Relaxed structures: P-3m1 CaI2(0001) on P63mc PbI2(0001) [4H polytype]

1 cell of CaI2(0001) on 1 of PbI2(0001), with [1-210] along [11-20]; the film is strained by +2.2% and +2.2% in the plane and −2.2% along its normal. The learned potential PET-MAD placed the film on the substrate, for up to three pairs of terminations. DFT then relaxed up to 6 Å on each side of the interface, with the rest of the substrate held and the rest of the film rigid, and the same atoms of each slab alone.

The interface (3 Ca, 14 I and 4 Pb atoms), relaxed in r2SCAN+rVV10:
21
Lattice="4.5697 0 0 -2.2849 3.9575 0 0 0 60.48" pbc="T T F"
I -0.002 2.634 7.537
Pb 2.284 1.314 9.422
I 2.281 3.953 11.3
I 2.285 1.319 14.628
Pb 0 2.638 16.51
I 0 0 18.391
I 0 2.638 21.689
Pb 2.285 1.319 23.571
I 0 0 25.452
I 2.279 1.311 28.762
Pb -0.008 2.633 30.65
I 2.277 3.95 32.523
I 2.269 1.345 35.837
Ca -0.016 0.026 37.563
I -0.013 2.665 39.277
I 2.389 1.257 42.662
Ca -2.181 3.895 44.403
I 0.104 2.576 46.143
I 2.387 1.257 49.494
Ca -2.18 3.893 51.223
I 0.104 2.576 52.943

The strained slab of P-3m1 CaI2(0001) alone (3 Ca and 6 I atoms), relaxed in r2SCAN+rVV10:
9
Lattice="4.5697 0 0 -2.2849 3.9575 0 0 0 30.24" pbc="T T F"
I 2.387 1.257 6.58
Ca -2.182 3.896 8.304
I 0.104 2.579 10.032
I 2.389 1.257 13.379
Ca -2.181 3.895 15.12
I 0.104 2.576 16.86
I 2.387 1.257 20.211
Ca -2.18 3.893 21.94
I 0.104 2.576 23.66
